Relaxed structures from a DFT study of In on Al's site near the interface of amorphous Al2O3 on amorphous InGaZn4O7

They can include metastable forms and reference structures, such as a clean host or a free molecule. Learned potentials proposed many of the starting structures, and made any amorphous part.

A periodic cell (Al51Ga11In12O155Zn44), relaxed in HSE06:
273
Lattice="11 0 0 0 11 0 0 0 25.5228" pbc="T T T"
Al 3.607 1.358 0.022
Zn 3.569 4.41 0.035
Zn 0.545 1.356 0.165
O 5.518 3.905 0.161
O 8.546 7.758 0.163
Al 10.668 4.607 0.34
Zn 2.223 6.981 0.358
Zn 10.501 7.914 0.428
Zn 5.077 8.638 0.371
Ga 6.636 0.497 0.498
O 6.991 9.729 0.571
In 7.554 5.825 0.658
O 3.187 8.846 0.764
Zn 8.618 2.29 1.412
O 2.991 5.623 1.419
O 6.004 7.203 1.413
O 3.958 1.86 1.683
O 10.435 1.556 1.818
O 6.87 1.361 2.101
O 7.773 3.976 2.055
O 10.857 4.489 2.124
O 0.87 7.602 2.092
In 7.746 8.45 2.101
In 5.72 3.193 2.254
Zn 4.459 6.521 2.373
O 8.649 6.586 2.543
Zn 1.365 5.704 2.571
Zn 2.367 8.901 2.609
Zn 10.733 10.893 2.783
O 9.543 9.359 2.925
Ga 3.065 0.96 3.044
O 1.69 10.686 3.028
Zn 0.343 2.789 3.144
O 4.877 4.872 3.296
Zn 10.493 7.699 3.535
In 8.953 4.821 3.622
O 3.802 7.917 3.611
O 6.964 9.579 3.625
O 4.411 0.011 3.836
Zn 6.316 0.638 3.848
O 2.186 2.448 3.787
O 5.542 2.54 4.355
O 1.973 5.456 4.438
Zn 5.297 8.937 4.43
In 3.454 3.85 4.633
Ga 8.651 10.004 4.574
O 10.221 3.382 4.683
O 10.286 0.15 4.77
Zn 5.773 5.71 4.817
O 0.931 8.369 4.856
O 9.978 6.29 5.008
Zn 2.617 7.308 5.065
Zn 1.016 10.312 5.21
O 7.686 0.419 5.338
O 7.595 5.008 5.267
O 6.361 7.359 5.547
Zn 4.279 0.464 5.724
In 0.403 4.817 5.726
O 8.941 8.612 5.745
Zn 9.442 1.55 5.906
Ga 8.136 6.852 5.889
O 4.662 4.636 6.074
O 2.427 0.214 6.2
In 6.464 3.215 6.168
O 5.115 9.737 6.19
In 10.748 7.92 6.587
O 1.833 3.576 6.661
O 3.27 7.724 6.829
Zn 6.659 10.798 6.901
O 5.399 1.451 7.014
Zn 1.544 1.655 7.027
O 8.208 2.45 7.122
Zn 5.343 8.125 7.219
O 0.584 6.147 7.405
Zn 2.782 9.576 7.444
O 0.749 9.463 7.461
O 10.724 1.463 7.579
O 8.767 6.907 7.709
Zn 4.722 5.119 7.955
O 6.283 4.034 8.182
Zn 2.353 6.771 8.209
O 6.804 9.651 8.446
Zn 9.726 2.846 8.53
Ga 2.004 3.825 8.516
O 5.641 6.756 8.527
Zn 4.263 1.171 8.57
Zn 0.058 10.825 8.631
Zn 7.019 2.348 8.777
Zn 7.344 5.615 8.827
O 2.591 2.114 8.889
O 3.871 10.288 8.905
Zn 10.285 5.701 8.952
O 3.153 5.114 9.092
In 8.358 8.504 9.128
O 8.821 4.452 9.328
O 0.432 3.998 9.411
O 9.539 10.108 9.695
O 2.401 7.742 9.817
O 5.717 1.387 9.922
O 8.585 2.018 10.051
Zn 5.745 10.236 10.088
O 1.212 10.961 10.229
O 10.503 7.093 10.272
O 7.586 7.077 10.406
Zn 5.578 7.272 10.392
In 2.891 9.604 10.669
Ga 8.596 0.358 10.821
In 2.173 1.682 10.976
Ga 1.156 7.235 11.034
Ga 8.45 3.648 11.09
Zn 3.544 5.087 11.19
O 4.805 8.835 11.235
Ga 5.44 2.458 11.378
O 6.635 3.886 11.352
Zn 0.45 4.388 11.379
Zn 10.838 9.974 11.375
O 7.211 10.371 11.38
O 3.743 3.166 11.489
Zn 9.036 6.929 11.724
O 3.503 0.297 11.813
O 9.627 4.896 11.832
O 5.002 6.136 11.937
O 1.801 5.738 11.987
O 1.244 8.796 12.001
O 9.833 0.406 12.156
O 0.764 2.646 12.157
O 9.426 8.619 12.665
O 8.463 2.572 12.837
Zn 6.519 5.295 12.786
Zn 4.787 7.845 12.974
Zn 7.785 9.573 13.04
O 5.644 1.619 13.113
Ga 10.216 1.954 13.124
Al 4.146 0.511 13.409
Zn 0.083 8.511 13.62
O 8.053 6.217 13.652
Zn 9.708 5.216 13.781
O 3.06 7.525 13.86
Zn 4.323 3.23 14.048
Al 2.078 6.047 13.985
O 0.293 6.559 14.05
Ga 7.126 2.419 14.076
Zn 1.586 2.642 14.173
O 2.745 4.395 14.227
O 6.371 8.281 14.164
O 3.217 1.629 14.289
O 6.196 4.056 14.332
O 4.258 9.964 14.333
O 0.249 1.167 14.382
O 10.467 3.596 14.376
O 7.209 10.618 14.614
O 1.234 9.542 14.832
Al 2.882 8.9 14.937
Al 7.621 7.289 15.015
Al 5.805 9.734 15.28
Al 0.39 10.944 15.548
O 7.765 1.908 15.735
O 9.078 7.869 15.935
Al 8.116 0.221 15.959
O 4.412 5.675 16.027
O 1.997 6.044 15.961
O 9.698 10.478 15.969
O 4.562 3.218 16.143
Al 10.638 3.619 16.101
Al 2.986 4.414 16.138
Al 5.902 4.717 16.063
In 0.107 6.773 16.157
O 1.432 3.265 16.255
O 6.94 6.303 16.296
O 9.876 5.211 16.509
O 5.31 0.141 16.576
O 3.208 8.46 16.6
O 6.428 8.91 16.736
O 0.978 0.501 17.024
O 7.293 4.055 17.05
Al 4.797 1.767 17.109
Al 9.695 9.094 17.052
O 0.333 8.488 17.249
O 9.812 2.689 17.286
Al 3.476 6.497 17.367
Al 1.585 1.999 17.53
Al 8.367 5.356 17.51
Al 7.888 2.432 17.584
O 7.729 0.136 17.725
O 3.058 4.724 17.923
Al 6.402 7.492 17.853
Al 1.984 8.753 17.871
O 3.259 1.563 17.963
Al 6.081 10.288 18.008
O 6.092 2.288 18.243
O 4.979 6.607 18.439
O 7.725 6.6 18.626
O 2.373 7.217 18.596
O 9.372 9.488 18.741
O 1.054 2.947 18.919
O 2.265 10.089 18.921
Al 10.144 3.081 19.119
O 9.14 4.592 19.062
O 5.974 8.858 19.095
O 8.7 1.951 19.214
Al 8.913 0.196 19.315
Al 3.328 0.426 19.32
O 5.074 0.148 19.371
Al 2.483 4.184 19.471
Al 5.697 3.098 19.739
O 3.894 3.095 20.118
O 6.413 4.69 20.055
O 1.127 5.302 20.064
Al 8.188 5.634 20.149
Al 5.173 5.948 20.07
Al 9.998 8.543 20.085
O 0.723 8.455 20.183
O 10.656 0.286 20.279
Al 2.017 6.975 20.322
O 9.344 7.018 20.466
Al 1.178 10.183 20.459
O 3.554 5.587 20.63
Al 5.021 8.665 20.577
O 7.719 10.817 20.594
O 2.413 0.49 20.843
Al 6.079 0.367 20.913
O 10.518 3.053 20.956
O 3.297 8.339 20.974
O 5.857 2.088 21.181
O 5.833 7.174 21.186
Al 0.566 4.379 21.426
Al 10.728 1.456 21.691
O 9.509 9.211 21.666
O 5.267 9.995 21.683
Al 4.205 2.649 21.87
O 8.368 5.563 22.015
O 2.178 3.77 22.055
O 1.819 6.645 22.13
Al 9.018 7.313 22.186
Al 8.384 10.496 22.251
O 0.923 10.115 22.389
O 9.215 1.14 22.535
Al 3.268 5.351 22.502
Al 2.319 0.353 22.63
Al 2.963 8.074 22.742
O 3.931 1.17 22.819
O 4.69 4.098 22.828
O 6.812 0.34 23
O 1.033 1.652 22.969
O 10.778 4.83 22.964
O 7.618 7.951 22.997
Al 5.961 7.229 23.072
O 4.198 6.838 23.158
Al 8.945 4.602 23.337
O 10.421 7.506 23.274
O 7.545 3.4 23.396
Al 10.595 9.322 23.38
Al 5.042 10.565 23.402
Al 7.876 1.68 23.546
O 3.24 9.848 23.484
Al 0.806 6.372 23.65
Al 1.623 3.301 23.785
O 8.943 9.957 23.911
Al 6.031 4.235 23.992
O 2.264 5.113 24.087
O 5.743 8.87 24.091
O 6.528 5.894 24.2
O 1.919 7.877 24.208
Al 7.681 8.888 24.552
O 2.988 2.76 24.781
Al 2.103 9.574 24.995
O 5.034 0.407 25.091
O 0.373 3.191 25.108
O 9.061 4.76 25.118
O 0.283 9.542 25.09
O 7.995 1.486 25.266
O 0.33 6.167 25.42
O 2.162 0.332 25.461

A periodic cell (Al51Ga11In12O155Zn44, charge -1, net moment 1 μB), relaxed in HSE06:
273
Lattice="11 0 0 0 11 0 0 0 25.5228" pbc="T T T"
Al 3.602 1.356 0.009
Zn 3.558 4.406 0.04
O 5.504 3.895 0.147
Zn 0.54 1.358 0.174
O 8.542 7.754 0.156
Al 10.66 4.6 0.337
Zn 2.196 6.993 0.385
Zn 10.49 7.906 0.448
Zn 5.069 8.632 0.376
Ga 6.624 0.491 0.5
O 6.986 9.723 0.569
In 7.544 5.811 0.668
O 3.179 8.857 0.76
Zn 8.606 2.281 1.418
O 2.984 5.622 1.414
O 5.989 7.201 1.405
O 3.949 1.85 1.669
O 10.423 1.541 1.803
O 7.751 3.966 2.041
O 6.859 1.354 2.096
O 10.854 4.477 2.114
O 0.874 7.593 2.081
In 7.74 8.438 2.108
In 5.704 3.189 2.266
Zn 4.455 6.51 2.382
O 8.621 6.56 2.518
Zn 1.364 5.679 2.585
Zn 2.373 8.897 2.619
Zn 10.725 10.885 2.777
O 9.547 9.336 2.93
Ga 3.065 0.961 3.045
O 1.689 10.683 3.014
Zn 0.332 2.778 3.148
O 4.864 4.864 3.306
Zn 10.516 7.694 3.544
In 8.937 4.807 3.618
O 3.806 7.916 3.611
O 6.974 9.58 3.63
O 4.416 0.003 3.824
O 2.178 2.44 3.784
Zn 6.329 0.638 3.852
O 5.543 2.524 4.363
Zn 5.294 8.95 4.43
O 1.96 5.46 4.45
Ga 8.663 10.001 4.587
O 10.198 3.362 4.682
In 3.433 3.848 4.671
O 10.296 0.145 4.761
Zn 5.773 5.716 4.816
O 0.952 8.386 4.851
O 9.962 6.311 4.992
Zn 2.624 7.296 5.073
Zn 1.048 10.335 5.173
O 7.698 0.425 5.337
O 7.592 5.005 5.269
O 6.373 7.369 5.538
Zn 4.3 0.496 5.709
In 0.382 4.812 5.741
O 8.944 8.636 5.795
Zn 9.453 1.579 5.88
Ga 8.151 6.855 5.886
O 4.678 4.646 6.084
O 2.446 0.225 6.188
In 6.474 3.227 6.169
O 5.115 9.752 6.194
In 10.776 7.948 6.586
O 1.867 3.582 6.657
O 3.289 7.725 6.832
Zn 6.67 10.807 6.9
O 5.414 1.461 7.025
Zn 1.549 1.665 7.008
O 8.214 2.45 7.127
Zn 5.349 8.119 7.201
O 0.594 6.17 7.411
Zn 2.816 9.592 7.423
O 0.79 9.464 7.49
O 10.736 1.467 7.575
O 8.75 6.881 7.716
Zn 4.732 5.127 7.961
O 6.29 4.037 8.2
Zn 2.36 6.786 8.215
Zn 9.728 2.857 8.51
Ga 2.017 3.833 8.514
O 5.649 6.768 8.53
O 6.816 9.676 8.456
Zn 4.267 1.179 8.566
Zn 0.069 10.834 8.625
Zn 7.022 2.338 8.77
Zn 7.357 5.621 8.811
O 2.606 2.126 8.913
Zn 10.296 5.706 8.936
O 3.884 10.296 8.911
O 3.166 5.117 9.11
In 8.365 8.504 9.094
O 8.833 4.458 9.337
O 0.448 4.004 9.418
O 9.549 10.104 9.702
O 2.437 7.729 9.843
O 5.717 1.395 9.929
O 8.595 2.02 10.053
Zn 5.754 10.244 10.087
O 1.219 10.968 10.234
O 10.525 7.08 10.283
O 7.596 7.097 10.409
Zn 5.589 7.286 10.39
In 2.899 9.612 10.663
Ga 8.605 0.358 10.817
In 2.179 1.692 10.979
Ga 1.174 7.232 11.042
Ga 8.46 3.652 11.081
Zn 3.555 5.095 11.176
O 4.815 8.847 11.244
Ga 5.453 2.46 11.384
O 6.648 3.884 11.368
Zn 0.455 4.393 11.373
Zn 10.849 9.976 11.362
O 7.207 10.401 11.397
O 3.761 3.178 11.549
Zn 9.049 6.935 11.708
O 3.498 0.302 11.825
O 9.632 4.897 11.839
O 5.01 6.142 11.938
O 1.811 5.737 12.008
O 1.246 8.799 12.005
O 9.839 0.399 12.161
O 0.769 2.65 12.169
O 9.419 8.609 12.684
O 8.469 2.573 12.848
Zn 6.529 5.302 12.782
Zn 4.787 7.847 12.969
Zn 7.787 9.577 13.034
O 5.647 1.617 13.125
Ga 10.218 1.952 13.121
Al 4.146 0.516 13.418
Zn 0.084 8.518 13.616
O 8.053 6.212 13.665
Zn 9.711 5.22 13.777
O 3.063 7.527 13.867
Zn 4.313 3.241 14.006
Al 2.078 6.048 13.977
Ga 7.126 2.424 14.077
O 0.296 6.565 14.057
Zn 1.585 2.644 14.173
O 2.74 4.397 14.239
O 6.365 8.278 14.17
O 3.217 1.632 14.304
O 6.192 4.059 14.331
O 4.256 9.968 14.34
O 0.242 1.175 14.394
O 10.474 3.606 14.383
O 7.21 10.611 14.62
O 1.234 9.546 14.836
Al 2.882 8.903 14.938
Al 7.619 7.289 15.015
Al 5.804 9.73 15.278
Al 0.388 10.946 15.552
O 7.76 1.906 15.74
O 9.072 7.868 15.945
Al 8.113 0.22 15.962
O 4.412 5.676 16.03
O 1.999 6.047 15.972
O 9.697 10.479 15.974
O 4.561 3.22 16.139
Al 10.64 3.625 16.105
Al 2.99 4.41 16.138
Al 5.897 4.715 16.057
In 0.108 6.776 16.156
O 1.432 3.266 16.262
O 6.936 6.305 16.3
O 9.878 5.216 16.522
O 5.308 0.141 16.578
O 3.205 8.465 16.602
O 6.418 8.909 16.739
O 0.973 0.502 17.031
O 7.292 4.058 17.046
Al 4.793 1.768 17.101
Al 9.692 9.094 17.054
O 0.331 8.492 17.25
O 9.81 2.693 17.285
Al 3.466 6.495 17.364
Al 1.585 1.999 17.532
Al 8.363 5.359 17.51
Al 7.885 2.436 17.58
O 7.725 0.127 17.726
O 3.058 4.719 17.926
Al 6.394 7.489 17.85
Al 1.982 8.754 17.871
O 3.258 1.56 17.961
Al 6.075 10.287 18.009
O 6.089 2.286 18.237
O 4.97 6.609 18.439
O 7.716 6.599 18.629
O 2.366 7.217 18.595
O 9.369 9.485 18.742
O 1.051 2.945 18.923
O 2.264 10.088 18.923
Al 10.139 3.08 19.117
O 9.131 4.589 19.063
O 5.97 8.856 19.096
O 8.695 1.948 19.208
Al 8.908 0.193 19.313
Al 3.327 0.427 19.323
O 5.072 0.148 19.375
Al 2.481 4.184 19.477
Al 5.691 3.091 19.735
O 6.404 4.685 20.049
O 3.89 3.086 20.115
O 1.117 5.303 20.058
Al 8.181 5.633 20.15
Al 5.166 5.943 20.066
Al 9.994 8.541 20.085
O 0.719 8.456 20.181
O 10.652 0.286 20.275
Al 2.01 6.974 20.32
O 9.341 7.015 20.462
Al 1.174 10.183 20.461
O 3.546 5.579 20.622
Al 5.018 8.657 20.575
O 7.715 10.814 20.59
O 2.409 0.486 20.844
Al 6.077 0.362 20.924
O 10.508 3.052 20.951
O 3.294 8.331 20.97
O 5.855 2.086 21.178
O 5.83 7.167 21.18
Al 0.556 4.379 21.421
Al 10.721 1.456 21.688
O 9.504 9.21 21.662
O 5.263 9.985 21.681
Al 4.203 2.644 21.868
O 2.17 3.769 22.041
O 8.36 5.562 22.009
O 1.814 6.643 22.125
Al 9.013 7.31 22.184
Al 8.381 10.492 22.25
O 0.914 10.115 22.389
O 9.208 1.137 22.53
Al 3.261 5.345 22.499
Al 2.311 0.351 22.636
Al 2.96 8.066 22.741
O 3.929 1.163 22.811
O 4.685 4.095 22.815
O 6.805 0.337 22.984
O 1.028 1.654 22.953
O 10.767 4.831 22.953
O 7.613 7.952 22.991
O 4.195 6.829 23.148
Al 5.958 7.222 23.072
Al 8.934 4.601 23.335
O 10.419 7.503 23.264
O 7.536 3.395 23.384
Al 10.59 9.316 23.386
Al 5.035 10.55 23.401
Al 7.867 1.676 23.544
O 3.236 9.837 23.472
Al 0.803 6.368 23.651
Al 1.618 3.3 23.778
O 8.936 9.954 23.907
Al 6.021 4.23 23.99
O 2.254 5.106 24.075
O 5.735 8.862 24.088
O 6.527 5.887 24.189
O 1.92 7.867 24.208
Al 7.677 8.882 24.556
O 2.989 2.759 24.763
Al 2.096 9.568 24.99
O 5.027 0.398 25.079
O 0.369 3.189 25.094
O 9.055 4.755 25.109
O 0.278 9.528 25.088
O 7.981 1.479 25.259
O 2.152 0.335 25.412
O 0.319 6.162 25.412
